Relaxed structures: P63/mmc WSe2(0001) on F-43m AlSb(111)A

7 cells of WSe2(0001) on 4 of AlSb(111)A, with [1-540] along [10-1]; the film is strained by −0.1% and −0.1% in the plane and +0.4% along its normal. The learned potential PET-MAD placed the film on the substrate, for up to three pairs of terminations. DFT then relaxed up to 6 Å on each side of the interface, with the rest of the substrate held and the rest of the film rigid, and the same atoms of each slab alone.

The interface (28 Al, 28 Sb, 56 Se and 28 W atoms), relaxed in r2SCAN+rVV10:
140
Lattice="8.7189 0 0 -4.3594 7.5508 0 0 0 64" pbc="T T F"
Al 0.002 5.039 7.581
Sb 4.36 2.517 8.317
Sb 0.002 2.628 8.692
Sb -2.088 6.24 8.695
Sb 2.092 6.245 8.691
Al 0.003 0.008 9.249
Al 4.361 0.185 9.572
Al 2.34 3.688 9.567
Al 6.38 3.685 9.567
Sb 0.001 0 12.024
Sb 4.36 0.008 12.221
Sb 2.188 3.77 12.217
Sb 6.532 3.77 12.217
Al 2.18 1.258 13.044
Al 6.539 1.258 13.044
Al 0 5.034 13.044
Al 4.359 5.034 13.044
Sb 2.18 1.258 15.713
Sb 6.539 1.258 15.713
Sb 0 5.034 15.713
Sb 4.359 5.034 15.713
Al 0 2.517 16.603
Al 4.359 2.517 16.603
Al -2.18 6.292 16.603
Al 2.18 6.292 16.603
Sb 0 2.517 19.273
Sb 4.359 2.517 19.273
Sb -2.18 6.292 19.273
Sb 2.18 6.292 19.273
Al 0 0 20.163
Al 4.359 0 20.163
Al -2.18 3.775 20.163
Al 2.18 3.775 20.163
Sb 0 0 22.832
Sb 4.359 0 22.832
Sb -2.18 3.775 22.832
Sb 2.18 3.775 22.832
Al 2.18 1.258 23.722
Al 6.539 1.258 23.722
Al 0 5.034 23.722
Al 4.359 5.034 23.722
Sb 2.16 1.246 26.375
Sb 6.553 1.254 26.377
Sb -0.015 5.037 26.395
Sb 4.341 5.048 26.375
Al 4.354 2.514 27.197
Al 0.001 2.52 27.319
Al -2.203 6.289 27.322
Al 2.163 6.297 27.315
Sb 4.362 2.5 29.905
Sb -0.001 2.201 30.003
Sb 2.434 6.44 29.999
Sb -2.531 6.473 30.004
Al -0.044 7.333 30.045
Al -2.02 3.885 30.051
Al 2.017 3.864 30.054
Se 6.809 0.326 33.434
Se 1.21 1.381 33.434
Se -1.306 3.552 33.433
Se 1.827 4.612 33.432
Se 4.925 5.702 33.435
Se -0.657 6.795 33.433
Se 4.314 2.468 33.465
W 3.069 1.032 35.116
W 6.18 2.111 35.117
W 0.573 3.182 35.097
W 3.69 4.265 35.116
W -1.918 5.353 35.098
W 1.207 6.426 35.097
W 4.313 7.503 35.101
Se 6.808 0.308 36.774
Se 1.195 1.391 36.773
Se 4.314 2.469 36.788
Se -1.29 3.556 36.767
Se 1.816 4.623 36.766
Se 4.939 5.709 36.773
Se -0.661 6.78 36.767
Se 3.069 1.032 40.017
Se 6.183 2.111 40.017
Se 0.578 3.189 40.017
Se 3.692 4.268 40.017
Se -1.913 5.347 40.017
Se 1.201 6.425 40.017
Se 4.314 7.504 40.017
W 6.805 0.314 41.685
W 1.2 1.392 41.685
W 4.314 2.471 41.685
W -1.291 3.55 41.685
W 1.823 4.628 41.685
W 4.937 5.707 41.685
W -0.668 6.786 41.685
Se 3.069 1.033 43.353
Se 6.183 2.111 43.353
Se 0.578 3.19 43.353
Se 3.692 4.269 43.353
Se -1.913 5.347 43.353
Se 1.201 6.426 43.353
Se 4.315 7.505 43.353
Se 6.808 0.319 46.587
Se 1.203 1.398 46.587
Se 4.317 2.477 46.587
Se -1.288 3.555 46.587
Se 1.826 4.634 46.587
Se 4.94 5.713 46.587
Se -0.665 6.791 46.587
W 3.072 1.038 48.255
W 6.186 2.117 48.255
W 0.581 3.196 48.255
W 3.695 4.274 48.255
W -1.91 5.353 48.255
W 1.203 6.432 48.255
W 4.317 7.51 48.255
Se 6.809 0.319 49.923
Se 1.204 1.397 49.923
Se 4.317 2.476 49.923
Se -1.288 3.555 49.923
Se 1.826 4.633 49.923
Se 4.94 5.712 49.923
Se -0.665 6.791 49.923
Se 3.078 1.032 53.239
Se 6.192 2.111 53.239
Se 0.587 3.189 53.239
Se 3.701 4.268 53.239
Se -1.904 5.346 53.239
Se 1.21 6.425 53.239
Se 4.323 7.504 53.239
W 6.814 0.314 54.901
W 1.209 1.393 54.901
W 4.323 2.471 54.901
W -1.282 3.55 54.901
W 1.832 4.629 54.901
W 4.946 5.707 54.901
W -0.659 6.786 54.901
Se 3.081 1.033 56.566
Se 6.194 2.111 56.566
Se 0.59 3.19 56.566
Se 3.703 4.269 56.566
Se -1.902 5.348 56.566
Se 1.212 6.426 56.566
Se 4.326 7.505 56.566

The strained slab of P63/mmc WSe2(0001) alone (56 Se and 28 W atoms), relaxed in r2SCAN+rVV10:
84
Lattice="8.7189 0 0 -4.3594 7.5508 0 0 0 38.4" pbc="T T F"
Se 6.777 0.308 7.623
Se 1.171 1.387 7.623
Se 4.285 2.466 7.623
Se -1.319 3.545 7.623
Se 1.794 4.623 7.623
Se 4.908 5.702 7.623
Se -0.697 6.781 7.623
W 3.039 1.028 9.289
W 6.153 2.106 9.289
W 0.548 3.185 9.289
W 3.662 4.264 9.289
W -1.943 5.343 9.289
W 1.17 6.421 9.289
W 4.284 7.5 9.289
Se 6.776 0.308 10.956
Se 1.172 1.387 10.956
Se 4.286 2.466 10.956
Se -1.32 3.544 10.956
Se 1.794 4.623 10.956
Se 4.908 5.702 10.956
Se -0.697 6.78 10.956
Se 3.028 1.014 14.245
Se 6.142 2.093 14.245
Se 0.537 3.172 14.245
Se 3.651 4.25 14.245
Se -1.954 5.329 14.245
Se 1.16 6.408 14.245
Se 4.274 7.487 14.245
W 6.764 0.296 15.914
W 1.159 1.375 15.914
W 4.273 2.453 15.914
W -1.332 3.532 15.914
W 1.782 4.611 15.914
W 4.896 5.689 15.914
W -0.709 6.768 15.914
Se 3.028 1.015 17.582
Se 6.142 2.094 17.582
Se 0.537 3.173 17.582
Se 3.651 4.251 17.582
Se -1.954 5.33 17.582
Se 1.16 6.409 17.582
Se 4.274 7.487 17.582
Se 6.767 0.302 20.816
Se 1.162 1.38 20.816
Se 4.276 2.459 20.816
Se -1.329 3.538 20.816
Se 1.785 4.616 20.816
Se 4.899 5.695 20.816
Se -0.706 6.774 20.816
W 3.031 1.021 22.484
W 6.145 2.099 22.484
W 0.54 3.178 22.484
W 3.654 4.257 22.484
W -1.951 5.335 22.484
W 1.163 6.414 22.484
W 4.277 7.493 22.484
Se 6.768 0.301 24.152
Se 1.163 1.38 24.152
Se 4.277 2.458 24.152
Se -1.328 3.537 24.152
Se 1.786 4.616 24.152
Se 4.899 5.695 24.152
Se -0.706 6.773 24.152
Se 3.037 1.014 27.468
Se 6.151 2.093 27.468
Se 0.546 3.172 27.468
Se 3.66 4.25 27.468
Se -1.945 5.329 27.468
Se 1.169 6.408 27.468
Se 4.283 7.486 27.468
W 6.773 0.296 29.13
W 1.168 1.375 29.13
W 4.282 2.454 29.13
W -1.323 3.532 29.13
W 1.791 4.611 29.13
W 4.905 5.69 29.13
W -0.7 6.769 29.13
Se 3.04 1.015 30.794
Se 6.154 2.094 30.794
Se 0.549 3.173 30.794
Se 3.663 4.251 30.794
Se -1.942 5.33 30.794
Se 1.171 6.409 30.794
Se 4.285 7.487 30.794

The interface (28 Al, 28 Sb, 56 Se and 28 W atoms), relaxed in r2SCAN+rVV10:
140
Lattice="8.7189 0 0 -4.3594 7.5508 0 0 0 64" pbc="T T F"
Sb 4.359 2.458 6.857
Sb -2.126 6.327 6.862
Sb 2.126 6.329 6.865
Al 4.357 0.007 8.025
Al 2.756 4.11 8.097
Al 5.966 4.109 8.099
Al 4.362 6.901 8.098
Sb 0.003 0.021 10.687
Sb 4.361 0.006 10.705
Sb -2.167 3.775 10.688
Sb 2.175 3.778 10.688
Al 2.193 1.262 11.575
Al 6.529 1.259 11.574
Al 4.364 5.043 11.585
Al 0.002 5.053 11.574
Sb 2.18 1.258 14.254
Sb 6.539 1.258 14.254
Sb 0 5.034 14.254
Sb 4.359 5.034 14.254
Al 0 2.517 15.143
Al 4.359 2.517 15.143
Al -2.18 6.292 15.143
Al 2.18 6.292 15.143
Sb 0 2.517 17.813
Sb 4.359 2.517 17.813
Sb -2.18 6.292 17.813
Sb 2.18 6.292 17.813
Al 0 0 18.703
Al 4.359 0 18.703
Al -2.18 3.775 18.703
Al 2.18 3.775 18.703
Sb 0 0 21.373
Sb 4.359 0 21.373
Sb -2.18 3.775 21.373
Sb 2.18 3.775 21.373
Al 2.18 1.258 22.262
Al 6.539 1.258 22.262
Al 0 5.034 22.262
Al 4.359 5.034 22.262
Sb 2.18 1.258 24.932
Sb 6.539 1.258 24.932
Sb 0 5.034 24.932
Sb 4.359 5.034 24.932
Al -0.002 2.501 25.733
Al -2.195 6.301 25.723
Al 2.192 6.3 25.735
Al 4.359 2.516 26.07
Sb -0.008 2.532 28.369
Sb -2.116 6.254 28.353
Sb 2.157 6.259 28.372
Al -4.338 7.524 28.543
Sb 4.354 2.509 29.022
Al -1.969 3.885 29.575
Al 1.951 3.883 29.575
Al 0.017 7.295 29.582
Sb -0.002 5.018 31.231
Se 6.868 0.264 34.084
Se 1.272 1.343 34.086
Se 4.38 2.418 34.097
Se -1.235 3.482 34.1
Se 1.909 4.573 34.101
Se 5.005 5.651 34.085
Se -0.61 6.755 34.106
W 3.131 0.993 35.776
W 6.242 2.052 35.772
W 0.642 3.14 35.753
W 3.767 4.215 35.772
W -1.845 5.295 35.753
W 1.264 6.373 35.753
W 4.38 7.453 35.751
Se 6.874 0.251 37.424
Se 1.256 1.344 37.426
Se 4.382 2.421 37.442
Se -1.223 3.498 37.425
Se 1.888 4.577 37.425
Se 5.012 5.662 37.424
Se -0.601 6.732 37.427
Se 5.007 0.601 40.771
Se -0.598 1.679 40.771
Se 2.516 2.758 40.771
Se 5.63 3.837 40.771
Se 0.025 4.915 40.771
Se 3.138 5.994 40.771
Se -2.467 7.073 40.771
W 3.138 0.961 42.44
W 6.252 2.039 42.44
W 0.647 3.118 42.44
W 3.761 4.197 42.44
W -1.844 5.276 42.44
W 1.27 6.354 42.44
W 4.383 7.433 42.44
Se 5.007 0.601 44.108
Se -0.598 1.68 44.108
Se 2.516 2.759 44.108
Se 5.63 3.837 44.108
Se 0.025 4.916 44.108
Se 3.139 5.995 44.108
Se -2.466 7.073 44.108
Se 3.141 0.966 47.342
Se 6.255 2.045 47.342
Se 0.65 3.124 47.342
Se 3.764 4.202 47.342
Se -1.841 5.281 47.342
Se 1.272 6.36 47.342
Se 4.386 7.439 47.342
W 5.01 0.607 49.01
W -0.595 1.686 49.01
W 2.518 2.764 49.01
W 5.632 3.843 49.01
W 0.027 4.922 49.01
W 3.141 6 49.01
W -2.464 7.079 49.01
Se 3.141 0.966 50.678
Se 6.255 2.045 50.678
Se 0.65 3.123 50.678
Se 3.764 4.202 50.678
Se -1.841 5.281 50.678
Se 1.273 6.359 50.678
Se 4.387 7.438 50.678
Se 5.016 0.6 53.994
Se -0.589 1.679 53.994
Se 2.525 2.758 53.994
Se 5.638 3.836 53.994
Se 0.033 4.915 53.994
Se 3.147 5.994 53.994
Se -2.458 7.072 53.994
W 3.147 0.961 55.656
W 6.261 2.04 55.656
W 0.656 3.119 55.656
W 3.77 4.197 55.656
W -1.835 5.276 55.656
W 1.279 6.355 55.656
W 4.393 7.433 55.656
Se 5.018 0.602 57.32
Se -0.587 1.68 57.32
Se 2.527 2.759 57.32
Se 5.641 3.838 57.32
Se 0.036 4.916 57.32
Se 3.15 5.995 57.32
Se -2.455 7.074 57.32
